Relaxed structures: Fd-3m C(111) on I4/mmm Rb2CaH4(001)

14 cells of C(111) on 4 of Rb2CaH4(001), with [1-21] along [010]; the film is strained by +2.3% and +1.2% in the plane and −0.1% along its normal. The learned potential PET-MAD placed the film on the substrate, for up to three pairs of terminations. DFT then relaxed up to 6 Å on each side of the interface, with the rest of the substrate held and the rest of the film rigid, and the same atoms of each slab alone.

The strained slab of Fd-3m C(111) alone (C196H14), relaxed in r2SCAN+rVV10:
210
Lattice="4.459 0 0 0 17.8361 0 0 0 28" pbc="T T F"
C 1.901 0.22 7.195
C 4.13 1.494 7.197
C 1.902 2.766 7.196
C 4.13 4.042 7.196
C 1.9 5.315 7.196
C 4.127 6.591 7.197
C 1.897 7.865 7.195
C 4.127 9.14 7.194
C 1.895 10.415 7.195
C 4.125 11.692 7.194
C 1.896 12.963 7.195
C 4.125 14.239 7.196
C 1.897 15.512 7.195
C 4.128 16.784 7.195
C 3.386 0.222 7.462
C 1.158 1.494 7.466
C 3.388 2.768 7.465
C 1.159 4.04 7.464
C 3.386 5.316 7.465
C 1.156 6.589 7.462
C 3.384 7.866 7.462
C 1.154 9.139 7.46
C 3.383 10.415 7.457
C 1.152 11.69 7.46
C 3.381 12.965 7.461
C 1.153 14.238 7.458
C 3.383 15.513 7.462
C 1.155 16.785 7.463
C 3.383 0.225 9.135
C 1.151 1.5 9.14
C 3.383 2.772 9.14
C 1.154 4.047 9.142
C 3.384 5.317 9.143
C 1.155 6.592 9.141
C 3.385 7.867 9.14
C 1.156 9.141 9.139
C 3.386 10.414 9.138
C 1.155 11.69 9.138
C 3.384 12.963 9.138
C 1.155 14.24 9.138
C 3.381 15.513 9.139
C 1.153 16.788 9.138
C 0.41 0.225 9.624
C 2.639 1.498 9.622
C 0.409 2.774 9.624
C 2.64 4.044 9.625
C 0.411 5.319 9.625
C 2.642 6.593 9.623
C 0.413 7.867 9.623
C 2.642 9.14 9.626
C 0.415 10.415 9.626
C 2.642 11.689 9.623
C 0.412 12.965 9.624
C 2.641 14.237 9.625
C 0.411 15.514 9.623
C 2.64 16.789 9.623
C 0.412 0.224 11.178
C 2.642 1.498 11.178
C 0.412 2.772 11.178
C 2.642 4.046 11.178
C 0.412 5.32 11.178
C 2.642 6.594 11.178
C 0.412 7.868 11.178
C 2.642 9.142 11.178
C 0.412 10.416 11.178
C 2.642 11.69 11.178
C 0.412 12.964 11.178
C 2.642 14.238 11.178
C 0.412 15.512 11.178
C 2.642 16.786 11.178
C 1.899 0.224 11.691
C 4.129 1.498 11.691
C 1.899 2.772 11.691
C 4.129 4.046 11.691
C 1.899 5.32 11.691
C 4.129 6.594 11.691
C 1.899 7.868 11.691
C 4.129 9.142 11.691
C 1.899 10.416 11.691
C 4.129 11.69 11.691
C 1.899 12.964 11.691
C 4.129 14.238 11.691
C 1.899 15.512 11.691
C 4.129 16.786 11.691
C 1.899 0.224 13.231
C 4.128 1.498 13.231
C 1.899 2.772 13.231
C 4.128 4.046 13.231
C 1.899 5.32 13.231
C 4.128 6.594 13.231
C 1.899 7.868 13.231
C 4.128 9.142 13.231
C 1.899 10.416 13.231
C 4.128 11.69 13.231
C 1.899 12.964 13.231
C 4.128 14.238 13.231
C 1.899 15.512 13.231
C 4.128 16.786 13.231
C 3.386 0.224 13.744
C 1.156 1.498 13.744
C 3.386 2.772 13.744
C 1.156 4.046 13.744
C 3.386 5.32 13.744
C 1.156 6.594 13.744
C 3.386 7.868 13.744
C 1.156 9.142 13.744
C 3.386 10.416 13.744
C 1.156 11.69 13.744
C 3.386 12.964 13.744
C 1.156 14.238 13.744
C 3.386 15.512 13.744
C 1.156 16.786 13.744
C 3.385 0.224 15.283
C 1.156 1.498 15.283
C 3.385 2.772 15.283
C 1.156 4.046 15.283
C 3.385 5.32 15.283
C 1.156 6.594 15.283
C 3.385 7.868 15.283
C 1.156 9.142 15.283
C 3.385 10.416 15.283
C 1.156 11.69 15.283
C 3.385 12.964 15.283
C 1.156 14.238 15.283
C 3.385 15.512 15.283
C 1.156 16.786 15.283
C 0.413 0.224 15.796
C 2.643 1.498 15.796
C 0.413 2.772 15.796
C 2.643 4.046 15.796
C 0.413 5.32 15.796
C 2.643 6.594 15.796
C 0.413 7.868 15.796
C 2.643 9.142 15.796
C 0.413 10.416 15.796
C 2.643 11.69 15.796
C 0.413 12.964 15.796
C 2.643 14.238 15.796
C 0.413 15.512 15.796
C 2.643 16.786 15.796
C 0.412 0.223 17.331
C 2.642 1.497 17.331
C 0.412 2.771 17.331
C 2.642 4.045 17.331
C 0.412 5.319 17.331
C 2.642 6.593 17.331
C 0.412 7.867 17.331
C 2.642 9.141 17.331
C 0.412 10.415 17.331
C 2.642 11.69 17.331
C 0.412 12.963 17.331
C 2.642 14.238 17.331
C 0.412 15.511 17.331
C 2.642 16.785 17.331
C 1.899 0.223 17.842
C 4.128 1.497 17.842
C 1.899 2.771 17.842
C 4.128 4.045 17.842
C 1.899 5.319 17.842
C 4.128 6.593 17.842
C 1.899 7.867 17.842
C 4.128 9.141 17.842
C 1.899 10.415 17.842
C 4.128 11.689 17.842
C 1.899 12.963 17.842
C 4.128 14.237 17.842
C 1.899 15.511 17.842
C 4.128 16.785 17.842
C 1.898 0.223 19.382
C 4.128 1.497 19.382
C 1.898 2.771 19.382
C 4.128 4.045 19.382
C 1.898 5.319 19.382
C 4.128 6.593 19.382
C 1.898 7.867 19.382
C 4.128 9.141 19.382
C 1.898 10.415 19.382
C 4.128 11.689 19.382
C 1.898 12.963 19.382
C 4.128 14.237 19.382
C 1.898 15.511 19.382
C 4.128 16.785 19.382
C 3.384 0.223 19.864
C 1.154 1.497 19.864
C 3.384 2.771 19.864
C 1.154 4.045 19.864
C 3.384 5.319 19.864
C 1.154 6.593 19.864
C 3.384 7.867 19.864
C 1.154 9.141 19.864
C 3.384 10.415 19.864
C 1.154 11.689 19.864
C 3.384 12.963 19.864
C 1.154 14.237 19.864
C 3.384 15.511 19.864
C 1.154 16.785 19.864
H 3.382 0.224 20.963
H 1.153 1.498 20.963
H 3.382 2.772 20.963
H 1.153 4.046 20.963
H 3.382 5.32 20.963
H 1.153 6.594 20.963
H 3.382 7.868 20.963
H 1.153 9.142 20.963
H 3.382 10.416 20.963
H 1.153 11.69 20.963
H 3.382 12.964 20.963
H 1.153 14.238 20.963
H 3.382 15.512 20.963
H 1.153 16.786 20.963
